Relaxed structures: Ti2TaW5

Biaxial strain was applied to Ti2TaW5 in the (001) plane. Positive strain is tensile. Indices refer to the conventional cell of the ordered crystal (C2/m). The atoms and the rest of the lattice relaxed, so that the only stress is the imposed one.

Ti2TaW5 (C2/m), relaxed in r2SCAN (our DFT code):
{"group": "C2/m", "cell": {"a": 5.527, "b": 8.987, "c": 5.527, "beta": 110.09}, "sites": [["Ta", "2c", 0, 0, 0.5], ["Ti", "2a", 0, 0, 0], ["Ti", "2d", 0, 0.5, 0.5], ["W", "2b", 0, 0.5, 0], ["W", "8j", 0.2478, 0.2544, 0.2494]]}

Ti2TaW5 (C2/m), relaxed in SG4 (VASP):
{"group": "C2/m", "cell": {"a": 5.49, "b": 8.958, "c": 5.492, "beta": 109.91}, "sites": [["Ta", "2c", 0, 0, 0.5], ["Ti", "2a", 0, 0, 0], ["Ti", "2d", 0, 0.5, 0.5], ["W", "2b", 0, 0.5, 0], ["W", "8j", 0.2482, 0.2537, 0.2493]]}

Ti2TaW5 (C2/m), relaxed in r2SCAN+SOC (our DFT code):
{"group": "C2/m", "cell": {"a": 5.521, "b": 9.003, "c": 5.524, "beta": 110.08}, "sites": [["Ta", "2c", 0, 0, 0.5], ["Ti", "2a", 0, 0, 0], ["Ti", "2d", 0, 0.5, 0.5], ["W", "2b", 0, 0.5, 0], ["W", "8j", 0.2478, 0.2542, 0.2494]]}

Ti2TaW5 (C2/m), relaxed in HSE06 (our DFT code):
{"group": "C2/m", "cell": {"a": 5.53, "b": 8.968, "c": 5.517, "beta": 110.16}, "sites": [["Ta", "2c", 0, 0, 0.5], ["Ti", "2a", 0, 0, 0], ["Ti", "2d", 0, 0.5, 0.5], ["W", "2b", 0, 0.5, 0], ["W", "8j", 0.2474, 0.2548, 0.2496]]}

Ti2TaW5 (C2/m), +1.5% biaxial strain in the (001) plane, relaxed in r2SCAN (our DFT code):
{"group": "C2/m", "cell": {"a": 5.609, "b": 9.122, "c": 5.446, "beta": 110.53}, "sites": [["Ta", "2c", 0, 0, 0.5], ["Ti", "2a", 0, 0, 0], ["Ti", "2d", 0, 0.5, 0.5], ["W", "2b", 0, 0.5, 0], ["W", "8j", 0.2478, 0.255, 0.2496]]}

Ti2TaW5 (C2/m), +1.5% biaxial strain in the (001) plane, relaxed in PBEsol (our DFT code):
{"group": "C2/m", "cell": {"a": 5.562, "b": 9.079, "c": 5.407, "beta": 110.28}, "sites": [["Ta", "2c", 0, 0, 0.5], ["Ti", "2a", 0, 0, 0], ["Ti", "2d", 0, 0.5, 0.5], ["W", "2b", 0, 0.5, 0], ["W", "8j", 0.2482, 0.2543, 0.2496]]}

Ti2TaW5 (C2/m), +3% biaxial strain in the (001) plane, relaxed in r2SCAN (our DFT code):
{"group": "C2/m", "cell": {"a": 5.692, "b": 9.257, "c": 5.387, "beta": 110.98}, "sites": [["Ta", "2c", 0, 0, 0.5], ["Ti", "2a", 0, 0, 0], ["Ti", "2d", 0, 0.5, 0.5], ["W", "2b", 0, 0.5, 0], ["W", "8j", 0.2478, 0.2555, 0.2498]]}

Ti2TaW5 (C2/m), +3% biaxial strain in the (001) plane, relaxed in PBEsol (our DFT code):
{"group": "C2/m", "cell": {"a": 5.644, "b": 9.213, "c": 5.353, "beta": 110.81}, "sites": [["Ta", "2c", 0, 0, 0.5], ["Ti", "2a", 0, 0, 0], ["Ti", "2d", 0, 0.5, 0.5], ["W", "2b", 0, 0.5, 0], ["W", "8j", 0.2481, 0.2548, 0.2497]]}

Ti2TaW5 (C2/m), +4.5% biaxial strain in the (001) plane, relaxed in r2SCAN (our DFT code):
{"group": "C2/m", "cell": {"a": 5.775, "b": 9.392, "c": 5.345, "beta": 111.54}, "sites": [["Ta", "2c", 0, 0, 0.5], ["Ti", "2a", 0, 0, 0], ["Ti", "2d", 0, 0.5, 0.5], ["W", "2b", 0, 0.5, 0], ["W", "8j", 0.2477, 0.2561, 0.2499]]}

Ti2TaW5 (C2/m), +4.5% biaxial strain in the (001) plane, relaxed in PBEsol (our DFT code):
{"group": "C2/m", "cell": {"a": 5.726, "b": 9.347, "c": 5.315, "beta": 111.46}, "sites": [["Ta", "2c", 0, 0, 0.5], ["Ti", "2a", 0, 0, 0], ["Ti", "2d", 0, 0.5, 0.5], ["W", "2b", 0, 0.5, 0], ["W", "8j", 0.2481, 0.2553, 0.2498]]}

Ti2TaW5 (C2/m), +4.5% biaxial strain in the (001) plane, relaxed in SG4 (VASP):
{"group": "C2/m", "cell": {"a": 5.737, "b": 9.361, "c": 5.33, "beta": 111.62}, "sites": [["Ta", "2c", 0, 0, 0.5], ["Ti", "2a", 0, 0, 0], ["Ti", "2d", 0, 0.5, 0.5], ["W", "2b", 0, 0.5, 0], ["W", "8j", 0.248, 0.2553, 0.2498]]}

Ti2TaW5 (C2/m), +4.5% biaxial strain in the (001) plane, relaxed in r2SCAN+SOC (our DFT code):
{"group": "C2/m", "cell": {"a": 5.769, "b": 9.407, "c": 5.35, "beta": 111.65}, "sites": [["Ta", "2c", 0, 0, 0.5], ["Ti", "2a", 0, 0, 0], ["Ti", "2d", 0, 0.5, 0.5], ["W", "2b", 0, 0.5, 0], ["W", "8j", 0.2477, 0.2559, 0.2498]]}

Ti2TaW5 (C2/m), +4.5% biaxial strain in the (001) plane, relaxed in HSE06 (our DFT code):
{"group": "C2/m", "cell": {"a": 5.778, "b": 9.373, "c": 5.329, "beta": 111.49}, "sites": [["Ta", "2c", 0, 0, 0.5], ["Ti", "2a", 0, 0, 0], ["Ti", "2d", 0, 0.5, 0.5], ["W", "2b", 0, 0.5, 0], ["W", "8j", 0.2471, 0.2566, 0.2499]]}

Ti2TaW5 (C2/m), +4.5% biaxial strain in the (001) plane, other dimensions held, relaxed in r2SCAN (our DFT code):
{"group": "C2/m", "cell": {"a": 5.775, "b": 9.392, "c": 5.557, "beta": 110.91}, "sites": [["Ta", "2c", 0, 0, 0.5], ["Ti", "2a", 0, 0, 0], ["Ti", "2d", 0, 0.5, 0.5], ["W", "2b", 0, 0.5, 0], ["W", "8j", 0.2472, 0.2568, 0.2497]]}

Ti2TaW5 (C2/m), +4.5% biaxial strain in the (001) plane, other dimensions held, relaxed in PBEsol (our DFT code):
{"group": "C2/m", "cell": {"a": 5.726, "b": 9.347, "c": 5.512, "beta": 110.65}, "sites": [["Ta", "2c", 0, 0, 0.5], ["Ti", "2a", 0, 0, 0], ["Ti", "2d", 0, 0.5, 0.5], ["W", "2b", 0, 0.5, 0], ["W", "8j", 0.2477, 0.2561, 0.2496]]}
